Relaxed surfaces of As2SeSTe (Cc)

Miller indices refer to the conventional cell with roughly a = 11.8 Å, b = 6.3 Å, c = 8.6 Å, beta = 115.7°. A slab's termination, or an adsorbate's site, needn't be the most stable one. Unless it was free, the lattice is the bulk crystal's, which may come from another functional.

A (001) slab (8 As, 4 S, 4 Se and 4 Te atoms), relaxed in r2SCAN+rVV10 with the first 10 atoms held:
20
Lattice="6.2342 0 0 -3.1171 5.8607 0 0 0 27.843" pbc="T T F"
As 4.487 1.922 11.212
As 1.339 3.795 11.171
S -0.633 3.617 12.287
Se 2.504 2.157 12.536
Te 2.3 5.766 12.63
As 4.895 1.964 15.213
As 1.747 0.091 15.253
S 0.633 1.786 16.328
Se 3.731 0.326 16.578
Te 3.934 3.935 16.672
As -1.184 5.602 6.989
As 1.829 3.65 7.065
S 0.765 5.367 8.121
Se 3.896 3.881 8.247
Te 1.128 1.636 8.617
As 1.107 0.076 19.417
As 1.183 4.087 19.398
S 2.295 5.698 20.576
Se -0.812 4.265 20.692
Te 2.089 2.061 20.792

A (201) slab (12 As, 6 S, 6 Se and 6 Te atoms), relaxed in r2SCAN+rVV10 with the first 13 atoms held:
30
Lattice="6.2342 0 0 -3.1171 12.4907 0 0 0 25.8814" pbc="T T F"
Te 3.934 8.744 10.923
As -1.37 11.199 11.147
S -0.633 3.316 11.166
As 4.895 0.162 12.327
Se 0.614 10.521 12.308
Te 2.3 4.733 12.819
As 1.37 7.188 13.043
S -2.484 11.795 13.063
Se -0.614 6.51 14.204
As -1.778 8.642 14.224
Te 3.934 0.721 14.715
As 4.864 3.177 14.939
S 2.484 7.784 14.959
Te 0.925 4.004 7.51
As 1.571 6.54 7.49
Se 3.704 6.022 8.465
As -1.354 8.153 8.566
As 4.517 2.446 9.34
S 0.559 7.28 9.4
Te 2.105 12.437 9.541
As 1.268 4.046 10.172
Se 2.431 1.934 10.41
As 1.809 4.686 15.557
Se 0.672 2.612 16.043
As -1.97 11.621 16.542
S 3.674 3.989 16.645
Te -0.899 9.246 16.596
As 4.281 0.607 17.467
Se 2.29 11.007 17.751
S -0.82 12.487 18.305

A (110) slab (12 As, 6 S, 6 Se and 6 Te atoms), relaxed in r2SCAN+rVV10 with the first 13 atoms held:
30
Lattice="6.6381 0 0 -3.2332 8.2638 0 0 0 29.9518" pbc="T T F"
As 5.898 1.727 12.014
S 1.279 2.818 12.055
As -0.512 5.712 12.514
Se -2.505 6.993 13.051
Se 5.174 2.635 14.11
As 2.995 5.356 14.381
Te 0.778 6.769 14.552
As 6.073 0.926 15.584
Te 1.627 2.337 15.964
S 3.968 6.037 16.344
As 2.971 0.582 17.398
S 4.99 1.672 17.438
As 3.199 4.566 17.897
Se 0.498 7.222 7.408
As 2.494 5.839 7.483
Se 1.42 3.801 8.423
Te -2.95 7.564 9.025
As -0.716 6.171 9.18
As 2.247 2.245 10.08
Te 4.557 3.426 10.455
S 0.258 7.188 10.963
Se 1.122 5.708 18.301
Se 2.344 1.333 19.55
As 0.38 4.172 20.067
Te 4.449 5.077 20.243
As 0.105 7.608 20.804
Te 5.562 0.638 21.325
S 1.066 5.153 21.838
As 3.665 6.932 22.259
S -1.096 8.128 22.65
